Relaxed surfaces of CuWO4 (Cmmm)

Miller indices refer to the conventional cell with roughly a = 6.4 Å, b = 7.3 Å, c = 3.0 Å. A slab's termination, or an adsorbate's site, needn't be the most stable one. Unless it was free, the lattice is the bulk crystal's, which may come from another functional.

A (010) slab with H added as an adsorbate (8 Cu, 1 H, 32 O and 8 W atoms, net moment 1 μB), relaxed in r2SCAN+U with the first 20 atoms held:
49
Lattice="5.8838 0 0 0 12.6662 0 0 0 20.958" pbc="T T F"
O 2.962 3.17 6.082
O 5.853 3.17 6.08
O 2.963 9.503 6.079
O 5.853 9.503 6.082
W 1.464 3.17 7.091
W 1.468 9.503 7.091
O 1.466 1.278 7.339
O 1.466 5.061 7.34
O 1.465 7.612 7.34
O 1.466 11.394 7.339
Cu 2.94 0.003 7.433
Cu 5.875 0.003 7.432
O 4.408 1.277 7.361
O 4.407 5.062 7.361
Cu 2.94 6.336 7.434
Cu 5.875 6.336 7.433
O 4.407 7.61 7.362
O 4.407 11.395 7.362
W 4.406 3.169 7.562
W 4.41 9.503 7.562
O 0.011 3.172 8.621
O 2.92 3.169 8.622
O 0.011 9.501 8.624
O 2.921 9.503 8.621
O 2.943 12.66 9.732
O 2.951 6.331 9.836
O 5.86 6.333 9.834
O 0.023 0.004 9.922
W 1.462 6.335 10.892
W 1.582 0.005 10.961
Cu 2.924 3.182 11.043
Cu 5.876 3.167 11.008
Cu 2.928 9.492 11.043
Cu 5.879 9.501 11
O 1.459 1.909 11.061
O 4.389 1.898 11.138
O 1.46 4.447 11.108
O 4.407 4.446 11.116
O 1.462 8.223 11.099
O 4.407 8.223 11.106
O 1.458 10.764 11.095
W 4.367 0.005 11.186
O 4.401 10.774 11.156
W 4.403 6.336 11.364
O 2.812 0.014 12.41
O 0.015 6.338 12.378
O 2.911 6.339 12.38
O 0.05 0.038 12.47
H 0.102 12.263 13.321

A (010) slab with H added as an adsorbate (8 Cu, 1 H, 32 O and 8 W atoms, net moment 0.9 μB), relaxed in r2SCAN+U with the first 20 atoms held:
49
Lattice="5.8838 0 0 0 12.6662 0 0 0 20.958" pbc="T T F"
O 2.962 3.17 6.082
O 5.853 3.17 6.08
O 2.963 9.503 6.079
O 5.853 9.503 6.082
W 1.464 3.17 7.091
W 1.468 9.503 7.091
O 1.466 1.278 7.339
O 1.466 5.061 7.34
O 1.465 7.612 7.34
O 1.466 11.394 7.339
Cu 2.94 0.003 7.433
Cu 5.875 0.003 7.432
O 4.408 1.277 7.361
O 4.407 5.062 7.361
Cu 2.94 6.336 7.434
Cu 5.875 6.336 7.433
O 4.407 7.61 7.362
O 4.407 11.395 7.362
W 4.406 3.169 7.562
W 4.41 9.503 7.562
O 0.013 3.158 8.631
O 2.919 3.158 8.631
O 0.012 9.51 8.624
O 2.92 9.51 8.621
O 2.939 6.403 9.774
O 5.88 6.394 9.778
O 3.031 0.067 9.919
O 5.779 0.064 9.891
W 1.428 0.032 10.947
Cu 0.06 3.224 10.885
Cu 2.886 3.219 10.932
W 1.472 6.345 10.859
O 1.478 4.509 11.043
O 4.402 4.48 10.956
Cu 0.025 9.454 10.987
Cu 2.912 9.453 10.986
O 1.471 10.792 10.986
O 1.478 1.867 11.094
O 1.467 8.242 11.144
O 4.411 8.222 11.052
O 4.412 10.69 11.161
W 4.414 6.322 11.307
W 4.371 12.489 11.355
O 4.402 1.954 11.464
O 0.011 6.323 12.337
O 2.931 6.33 12.336
H 4.448 2.152 12.41
O 0.016 12.612 12.386
O 2.905 12.596 12.418

A (010) slab with H added as an adsorbate (8 Cu, 1 H, 32 O and 8 W atoms, net moment 1 μB), relaxed in r2SCAN+U with the first 20 atoms held:
49
Lattice="5.8838 0 0 0 12.6662 0 0 0 20.958" pbc="T T F"
O 2.962 3.17 6.082
O 5.853 3.17 6.08
O 2.963 9.503 6.079
O 5.853 9.503 6.082
W 1.464 3.17 7.091
W 1.468 9.503 7.091
O 1.466 1.278 7.339
O 1.466 5.061 7.34
O 1.465 7.612 7.34
O 1.466 11.394 7.339
Cu 2.94 0.003 7.433
Cu 5.875 0.003 7.432
O 4.408 1.277 7.361
O 4.407 5.062 7.361
Cu 2.94 6.336 7.434
Cu 5.875 6.336 7.433
O 4.407 7.61 7.362
O 4.407 11.395 7.362
W 4.406 3.169 7.562
W 4.41 9.503 7.562
O 0.01 3.157 8.623
O 2.921 3.159 8.625
O 0.013 9.511 8.626
O 2.919 9.511 8.622
O 2.938 6.359 9.762
O 5.867 6.361 9.767
O 3.032 0.164 9.922
O 5.779 0.162 9.92
W 1.465 6.374 10.845
Cu 0.039 9.488 10.916
Cu 2.884 9.486 10.931
O 1.464 10.868 10.931
W 1.462 0.053 10.984
Cu 0.017 3.245 11.001
Cu 2.906 3.243 11.009
O 1.461 4.473 11.001
O 4.403 4.46 10.983
O 4.4 8.203 11.032
O 1.462 1.956 11.149
O 1.463 8.211 11.107
O 4.402 10.721 11.122
W 4.408 6.368 11.296
W 4.403 12.495 11.329
O 4.411 2.014 11.541
O 0.01 6.31 12.323
O 2.914 6.308 12.318
O 0.018 12.639 12.402
O 2.908 12.642 12.404
H 4.436 2.138 12.501

A (010) slab with H added as an adsorbate (8 Cu, 1 H, 32 O and 8 W atoms, net moment 1 μB), relaxed in r2SCAN+U with the first 20 atoms held:
49
Lattice="5.8838 0 0 0 12.6662 0 0 0 20.958" pbc="T T F"
O 2.962 3.17 6.082
O 5.853 3.17 6.08
O 2.963 9.503 6.079
O 5.853 9.503 6.082
W 1.464 3.17 7.091
W 1.468 9.503 7.091
O 1.466 1.278 7.339
O 1.466 5.061 7.34
O 1.465 7.612 7.34
O 1.466 11.394 7.339
Cu 2.94 0.003 7.433
Cu 5.875 0.003 7.432
O 4.408 1.277 7.361
O 4.407 5.062 7.361
Cu 2.94 6.336 7.434
Cu 5.875 6.336 7.433
O 4.407 7.61 7.362
O 4.407 11.395 7.362
W 4.406 3.169 7.562
W 4.41 9.503 7.562
O 0.014 3.158 8.622
O 2.918 3.158 8.624
O 0.013 9.508 8.627
O 2.918 9.509 8.624
O 2.941 6.364 9.781
O 5.864 6.364 9.79
O 0.019 0.15 9.872
O 2.906 0.15 9.87
W 1.467 6.376 10.862
Cu 2.957 9.492 10.928
Cu 5.852 9.491 10.93
Cu 2.954 3.242 10.995
Cu 5.855 3.242 10.996
O 1.462 4.449 11.03
O 4.404 4.477 10.984
O 1.461 10.755 11.027
O 4.405 10.881 11.018
W 1.464 12.536 10.954
O 1.462 8.208 11.114
O 4.403 8.213 11.087
O 4.404 1.944 11.185
W 4.409 6.368 11.315
W 4.406 0.037 11.363
O 1.463 1.975 11.454
O 0.009 6.301 12.341
O 2.914 6.301 12.334
O 0.031 0.005 12.405
O 2.895 0.003 12.403
H 1.457 1.982 12.422

A (010) slab (8 Cu, 32 O and 8 W atoms), relaxed in r2SCAN+U with the first 20 atoms held:
48
Lattice="5.8838 0 0 0 12.6662 0 0 0 20.958" pbc="T T F"
O 2.962 3.17 6.082
O 5.853 3.17 6.08
O 2.963 9.503 6.079
O 5.853 9.503 6.082
W 1.464 3.17 7.091
W 1.468 9.503 7.091
O 1.466 1.278 7.339
O 1.466 5.061 7.34
O 1.465 7.612 7.34
O 1.466 11.394 7.339
Cu 2.94 0.003 7.433
Cu 5.875 0.003 7.432
O 4.408 1.277 7.361
O 4.407 5.062 7.361
Cu 2.94 6.336 7.434
Cu 5.875 6.336 7.433
O 4.407 7.61 7.362
O 4.407 11.395 7.362
W 4.406 3.169 7.562
W 4.41 9.503 7.562
O 0.013 3.169 8.619
O 2.919 3.169 8.621
O 0.012 9.502 8.622
O 2.919 9.502 8.619
O 2.954 6.331 9.834
O 5.863 6.33 9.834
O 2.954 12.661 9.834
O 5.863 12.66 9.834
W 1.467 6.329 10.894
W 1.467 12.662 10.895
Cu 2.934 3.163 11.022
Cu 5.883 3.164 11.021
Cu -0.001 9.496 11.022
Cu 2.933 9.495 11.022
O 1.466 1.888 11.094
O 4.408 1.888 11.114
O 1.466 4.437 11.096
O 4.408 4.439 11.115
O 1.466 8.222 11.095
O 4.408 8.221 11.115
O 1.467 10.769 11.096
O 4.408 10.77 11.117
W 4.409 6.33 11.364
W 4.409 12.662 11.362
O 0.021 6.33 12.375
O 2.912 6.33 12.375
O 0.02 12.662 12.375
O 2.913 12.662 12.374
